Relaxed structures from a DFT study of Rh(cyclo[CH2CHCHCHCHCH]) adsorbed on Rh(111)

They can include metastable forms and reference structures, such as a clean host or a free molecule. Learned potentials proposed many of the starting structures, and made any amorphous part.

A slab (C6H7Rh65), relaxed in rev-vdW-DF2 with the first 32 atoms held:
78
Lattice="10.7803 0 0 -5.3901 9.336 0 0 0 25" pbc="T T F"
Rh 0 1.556 6
Rh 2.695 1.556 6
Rh 5.39 1.556 6
Rh 8.085 1.556 6
Rh -1.347 3.89 6
Rh 1.347 3.89 6
Rh 4.043 3.89 6
Rh 6.738 3.89 6
Rh -2.695 6.224 6
Rh 0 6.224 6
Rh 2.695 6.224 6
Rh 5.39 6.224 6
Rh -4.043 8.558 6
Rh -1.348 8.558 6
Rh 1.348 8.558 6
Rh 4.043 8.558 6
Rh 1.347 0.778 8.2
Rh 4.043 0.778 8.2
Rh 6.738 0.778 8.2
Rh 9.433 0.778 8.2
Rh 0 3.112 8.2
Rh 2.695 3.112 8.2
Rh 5.39 3.112 8.2
Rh 8.085 3.112 8.2
Rh -1.347 5.446 8.2
Rh 1.347 5.446 8.2
Rh 4.043 5.446 8.2
Rh 6.738 5.446 8.2
Rh -2.695 7.78 8.2
Rh 0 7.78 8.2
Rh 2.695 7.78 8.2
Rh 5.39 7.78 8.2
Rh -0.007 4.671 10.348
Rh 0.001 0.001 10.369
Rh 2.692 0 10.366
Rh 8.079 0.006 10.359
Rh 1.341 2.336 10.363
Rh 4.036 2.338 10.365
Rh 6.735 2.346 10.366
Rh -1.351 2.351 10.381
Rh -2.699 4.687 10.381
Rh 2.687 4.673 10.368
Rh 5.386 4.673 10.363
Rh -4.033 6.996 10.389
Rh -1.371 6.988 10.393
Rh 1.334 6.999 10.378
Rh 4.039 7.004 10.366
Rh -0.01 9.334 10.365
Rh -0.006 1.56 12.541
Rh 2.684 1.567 12.537
Rh 5.385 1.567 12.532
Rh 8.077 1.556 12.531
Rh -1.362 3.868 12.526
Rh 4.034 3.897 12.538
Rh 6.719 3.886 12.52
Rh 2.69 6.231 12.549
Rh 5.364 6.23 12.526
Rh 0.011 6.28 12.514
Rh -4.06 8.574 12.529
Rh -1.349 8.585 12.524
Rh 1.353 8.574 12.527
Rh 4.033 8.565 12.53
Rh 1.368 3.885 12.559
Rh -2.703 6.223 12.823
Rh 0.024 4.771 14.548
H -0.847 8.119 14.763
H 6.852 5.124 14.945
C -2.892 5.485 14.907
C -2.656 6.885 14.894
H -3.523 7.546 15.004
C -1.897 4.569 15.506
C -1.366 7.429 15.47
H 8.563 3.532 15.64
C -0.406 6.378 15.969
H -1.632 8.081 16.33
C -0.886 5.103 16.378
H 0.507 6.763 16.436
H -0.422 4.508 17.169

A slab (C6H7Rh65), relaxed in rev-vdW-DF2 with the first 32 atoms held:
78
Lattice="10.7803 0 0 -5.3901 9.336 0 0 0 25" pbc="T T F"
Rh 0 1.556 6
Rh 2.695 1.556 6
Rh 5.39 1.556 6
Rh 8.085 1.556 6
Rh -1.347 3.89 6
Rh 1.347 3.89 6
Rh 4.043 3.89 6
Rh 6.738 3.89 6
Rh -2.695 6.224 6
Rh 0 6.224 6
Rh 2.695 6.224 6
Rh 5.39 6.224 6
Rh -4.043 8.558 6
Rh -1.348 8.558 6
Rh 1.348 8.558 6
Rh 4.043 8.558 6
Rh 1.347 0.778 8.2
Rh 4.043 0.778 8.2
Rh 6.738 0.778 8.2
Rh 9.433 0.778 8.2
Rh 0 3.112 8.2
Rh 2.695 3.112 8.2
Rh 5.39 3.112 8.2
Rh 8.085 3.112 8.2
Rh -1.347 5.446 8.2
Rh 1.347 5.446 8.2
Rh 4.043 5.446 8.2
Rh 6.738 5.446 8.2
Rh -2.695 7.78 8.2
Rh 0 7.78 8.2
Rh 2.695 7.78 8.2
Rh 5.39 7.78 8.2
Rh -0.006 0.017 10.38
Rh 2.689 0.007 10.36
Rh 5.386 0.008 10.37
Rh 8.086 0.006 10.367
Rh -1.339 2.328 10.386
Rh 1.331 2.333 10.38
Rh 4.032 2.341 10.369
Rh 6.738 2.337 10.374
Rh 0 4.669 10.359
Rh 2.691 4.671 10.361
Rh 5.388 4.672 10.366
Rh 8.086 4.663 10.372
Rh -1.355 7.005 10.363
Rh 1.348 7.006 10.368
Rh 4.039 7.011 10.373
Rh 6.727 7.008 10.364
Rh 2.702 1.534 12.536
Rh 5.389 1.558 12.55
Rh 8.073 1.554 12.537
Rh -1.36 3.902 12.531
Rh 1.324 3.911 12.517
Rh 6.721 3.897 12.538
Rh -2.71 6.231 12.531
Rh -0.011 6.237 12.522
Rh 5.381 6.224 12.535
Rh -4.045 8.554 12.52
Rh -1.351 8.554 12.527
Rh 1.341 8.56 12.533
Rh 4.032 8.566 12.534
Rh 4.035 3.893 12.566
Rh 2.688 6.231 12.557
Rh 0.004 1.57 12.72
Rh 2.731 3.209 14.606
H -0.853 3.693 14.695
C 0.196 1.761 14.859
H 1.897 0.38 15.004
H -0.529 0.96 15.09
C 1.562 1.389 15.274
C -0.197 3.131 15.402
C 1.021 3.968 15.742
H 0.89 5.054 15.749
C 2.286 2.025 16.336
H -0.817 3.014 16.317
C 2.008 3.398 16.6
H 3.102 1.502 16.84
H 2.597 3.975 17.314

A slab (C6H7Rh65), relaxed in rev-vdW-DF2 with the first 32 atoms held:
78
Lattice="10.7803 0 0 -5.3901 9.336 0 0 0 25" pbc="T T F"
Rh 0 1.556 6
Rh 2.695 1.556 6
Rh 5.39 1.556 6
Rh 8.085 1.556 6
Rh -1.347 3.89 6
Rh 1.347 3.89 6
Rh 4.043 3.89 6
Rh 6.738 3.89 6
Rh -2.695 6.224 6
Rh 0 6.224 6
Rh 2.695 6.224 6
Rh 5.39 6.224 6
Rh -4.043 8.558 6
Rh -1.348 8.558 6
Rh 1.348 8.558 6
Rh 4.043 8.558 6
Rh 1.347 0.778 8.2
Rh 4.043 0.778 8.2
Rh 6.738 0.778 8.2
Rh 9.433 0.778 8.2
Rh 0 3.112 8.2
Rh 2.695 3.112 8.2
Rh 5.39 3.112 8.2
Rh 8.085 3.112 8.2
Rh -1.347 5.446 8.2
Rh 1.347 5.446 8.2
Rh 4.043 5.446 8.2
Rh 6.738 5.446 8.2
Rh -2.695 7.78 8.2
Rh 0 7.78 8.2
Rh 2.695 7.78 8.2
Rh 5.39 7.78 8.2
Rh 5.383 0.012 10.378
Rh 8.076 0.005 10.369
Rh 10.774 0.004 10.368
Rh 1.345 2.341 10.374
Rh 4.036 2.338 10.363
Rh 6.723 2.335 10.378
Rh 9.426 2.335 10.371
Rh 0 4.668 10.377
Rh 2.688 4.666 10.373
Rh 5.398 4.673 10.352
Rh 8.082 4.669 10.371
Rh -1.35 7.005 10.371
Rh 1.343 7.007 10.371
Rh 4.036 7.005 10.368
Rh 6.735 7.004 10.366
Rh -2.696 9.327 10.351
Rh 2.648 1.526 12.53
Rh -0.03 1.558 12.539
Rh 8.066 1.566 12.54
Rh -1.353 3.893 12.539
Rh 4.045 3.947 12.529
Rh 6.728 3.901 12.534
Rh -2.702 6.228 12.539
Rh -0.005 6.227 12.539
Rh 2.678 6.249 12.539
Rh 5.381 6.229 12.53
Rh -4.051 8.564 12.53
Rh -1.361 8.561 12.534
Rh 1.33 8.57 12.54
Rh 4.029 8.566 12.536
Rh 5.354 1.577 12.582
Rh 1.355 3.886 12.591
Rh 3.095 2.881 14.582
H 2.626 5.57 15.642
H 0.569 1.862 15.664
H 0.472 4.341 15.69
C 1.436 2.444 15.987
C 2.594 4.529 15.974
C 1.262 3.907 16.322
H 2.637 0.665 16.401
C 2.596 1.755 16.407
C 3.794 3.915 16.397
H 4.741 4.458 16.384
C 3.792 2.505 16.635
H 4.723 1.99 16.878
H 0.969 4.076 17.381

A slab (C6H7Rh65), relaxed in rev-vdW-DF2 with the first 32 atoms held:
78
Lattice="10.7803 0 0 -5.3901 9.336 0 0 0 25" pbc="T T F"
Rh 0 1.556 6
Rh 2.695 1.556 6
Rh 5.39 1.556 6
Rh 8.085 1.556 6
Rh -1.347 3.89 6
Rh 1.347 3.89 6
Rh 4.043 3.89 6
Rh 6.738 3.89 6
Rh -2.695 6.224 6
Rh 0 6.224 6
Rh 2.695 6.224 6
Rh 5.39 6.224 6
Rh -4.043 8.558 6
Rh -1.348 8.558 6
Rh 1.348 8.558 6
Rh 4.043 8.558 6
Rh 1.347 0.778 8.2
Rh 4.043 0.778 8.2
Rh 6.738 0.778 8.2
Rh 9.433 0.778 8.2
Rh 0 3.112 8.2
Rh 2.695 3.112 8.2
Rh 5.39 3.112 8.2
Rh 8.085 3.112 8.2
Rh -1.347 5.446 8.2
Rh 1.347 5.446 8.2
Rh 4.043 5.446 8.2
Rh 6.738 5.446 8.2
Rh -2.695 7.78 8.2
Rh 0 7.78 8.2
Rh 2.695 7.78 8.2
Rh 5.39 7.78 8.2
Rh 5.383 0.012 10.378
Rh 8.076 0.005 10.369
Rh 10.774 0.004 10.368
Rh 1.346 2.341 10.374
Rh 4.036 2.338 10.363
Rh 6.723 2.335 10.378
Rh 9.426 2.335 10.372
Rh 0 4.668 10.377
Rh 2.688 4.666 10.373
Rh 5.398 4.673 10.351
Rh 8.082 4.669 10.372
Rh -1.35 7.004 10.371
Rh 1.343 7.007 10.371
Rh 4.036 7.005 10.368
Rh 6.735 7.004 10.366
Rh -2.696 9.326 10.351
Rh 2.647 1.524 12.528
Rh -0.03 1.558 12.54
Rh 8.066 1.565 12.54
Rh -1.352 3.892 12.54
Rh 4.045 3.949 12.529
Rh 6.729 3.901 12.534
Rh -2.702 6.228 12.539
Rh -0.005 6.227 12.54
Rh 2.678 6.249 12.539
Rh 5.381 6.229 12.53
Rh -4.051 8.563 12.53
Rh -1.361 8.56 12.534
Rh 1.329 8.57 12.54
Rh 4.029 8.566 12.536
Rh 5.353 1.578 12.583
Rh 1.356 3.885 12.592
Rh 3.108 2.871 14.58
H 2.605 5.548 15.648
H 0.607 1.808 15.683
H 0.471 4.286 15.714
C 1.468 2.403 16
C 2.592 4.506 15.979
C 1.273 3.863 16.338
H 2.702 0.643 16.397
C 2.643 1.733 16.406
C 3.806 3.912 16.392
H 4.743 4.47 16.372
C 3.829 2.502 16.625
H 4.77 2.001 16.859
H 0.988 4.026 17.401

A slab (C6H7Rh65), relaxed in rev-vdW-DF2 with the first 32 atoms held:
78
Lattice="10.7803 0 0 -5.3901 9.336 0 0 0 25" pbc="T T F"
Rh 0 1.556 6
Rh 2.695 1.556 6
Rh 5.39 1.556 6
Rh 8.085 1.556 6
Rh -1.347 3.89 6
Rh 1.347 3.89 6
Rh 4.043 3.89 6
Rh 6.738 3.89 6
Rh -2.695 6.224 6
Rh 0 6.224 6
Rh 2.695 6.224 6
Rh 5.39 6.224 6
Rh -4.043 8.558 6
Rh -1.348 8.558 6
Rh 1.348 8.558 6
Rh 4.043 8.558 6
Rh 1.347 0.778 8.2
Rh 4.043 0.778 8.2
Rh 6.738 0.778 8.2
Rh 9.433 0.778 8.2
Rh 0 3.112 8.2
Rh 2.695 3.112 8.2
Rh 5.39 3.112 8.2
Rh 8.085 3.112 8.2
Rh -1.347 5.446 8.2
Rh 1.347 5.446 8.2
Rh 4.043 5.446 8.2
Rh 6.738 5.446 8.2
Rh -2.695 7.78 8.2
Rh 0 7.78 8.2
Rh 2.695 7.78 8.2
Rh 5.39 7.78 8.2
Rh 4.046 2.347 10.349
Rh 9.42 2.347 10.35
Rh 0 0.004 10.376
Rh 2.686 0.003 10.373
Rh 5.385 0.002 10.367
Rh 8.081 0.002 10.367
Rh 1.342 2.336 10.363
Rh 6.732 2.34 10.367
Rh -2.699 4.674 10.372
Rh 0.003 4.663 10.379
Rh 2.682 4.664 10.382
Rh 5.382 4.673 10.371
Rh -4.048 7.012 10.38
Rh -1.352 7.004 10.373
Rh 1.342 7.002 10.37
Rh 4.035 7.004 10.371
Rh -0.074 1.54 12.521
Rh 2.754 1.537 12.52
Rh 5.387 1.561 12.532
Rh 8.071 1.558 12.531
Rh -1.363 3.891 12.534
Rh 4.039 3.891 12.536
Rh 6.729 3.897 12.537
Rh -2.705 6.234 12.541
Rh -0.003 6.213 12.54
Rh 2.683 6.215 12.54
Rh 5.386 6.232 12.538
Rh -1.341 8.544 12.54
Rh 4.021 8.546 12.542
Rh 1.342 8.553 12.534
Rh 1.338 3.855 12.589
Rh -4.047 8.595 12.595
Rh 1.337 1.391 14.566
H 4.654 9.007 15.703
H -1.887 9.125 15.718
H -3.972 7.781 15.805
C 0.176 0.186 16.014
C 2.561 0.252 16.023
H -0.855 2.087 16.341
H 3.48 2.209 16.346
C 0.094 1.549 16.378
C 2.563 1.618 16.381
C -3.999 8.709 16.397
C 1.308 2.276 16.577
H 1.278 3.35 16.769
H -3.995 8.418 17.47

A slab (C6H7Rh65), relaxed in rev-vdW-DF2 with the first 32 atoms held:
78
Lattice="10.7803 0 0 -5.3901 9.336 0 0 0 25" pbc="T T F"
Rh 0 1.556 6
Rh 2.695 1.556 6
Rh 5.39 1.556 6
Rh 8.085 1.556 6
Rh -1.347 3.89 6
Rh 1.347 3.89 6
Rh 4.043 3.89 6
Rh 6.738 3.89 6
Rh -2.695 6.224 6
Rh 0 6.224 6
Rh 2.695 6.224 6
Rh 5.39 6.224 6
Rh -4.043 8.558 6
Rh -1.348 8.558 6
Rh 1.348 8.558 6
Rh 4.043 8.558 6
Rh 1.347 0.778 8.2
Rh 4.043 0.778 8.2
Rh 6.738 0.778 8.2
Rh 9.433 0.778 8.2
Rh 0 3.112 8.2
Rh 2.695 3.112 8.2
Rh 5.39 3.112 8.2
Rh 8.085 3.112 8.2
Rh -1.347 5.446 8.2
Rh 1.347 5.446 8.2
Rh 4.043 5.446 8.2
Rh 6.738 5.446 8.2
Rh -2.695 7.78 8.2
Rh 0 7.78 8.2
Rh 2.695 7.78 8.2
Rh 5.39 7.78 8.2
Rh 8.087 0.005 10.367
Rh 1.343 2.331 10.36
Rh 4.041 2.325 10.357
Rh 9.428 2.338 10.367
Rh 6.732 2.352 10.382
Rh -2.706 4.693 10.399
Rh -0.009 4.67 10.362
Rh 2.695 4.673 10.365
Rh 5.388 4.671 10.353
Rh -4.036 7.005 10.397
Rh -1.363 6.998 10.371
Rh 1.344 7.004 10.364
Rh 4.048 6.997 10.367
Rh -5.375 9.326 10.385
Rh -2.705 9.331 10.37
Rh -0.019 9.332 10.382
Rh -0.008 1.567 12.531
Rh 2.685 1.571 12.524
Rh 5.389 1.557 12.541
Rh 8.076 1.558 12.535
Rh -1.338 3.88 12.532
Rh 1.337 3.89 12.532
Rh 0.022 6.212 12.518
Rh 2.683 6.224 12.545
Rh 5.354 6.272 12.503
Rh -1.319 8.565 12.531
Rh 1.349 8.563 12.531
Rh 4.017 8.572 12.53
Rh 3.981 3.846 12.553
Rh 6.747 3.869 12.568
Rh -2.682 6.205 12.706
Rh -4.08 8.563 12.655
Rh 5.322 4.901 14.491
C -2.631 7.569 14.606
H -1.658 8.105 14.643
C -3.831 8.368 14.765
C -2.599 6.158 14.873
H 1.769 0.085 14.998
H -1.619 5.711 15.075
H 4.831 8.05 15.182
C 7.051 5.547 15.589
C 5.819 7.799 15.616
C 5.906 6.322 15.927
H 7.299 4.654 16.175
H 5.841 8.339 16.586
H 5.323 6.013 16.808
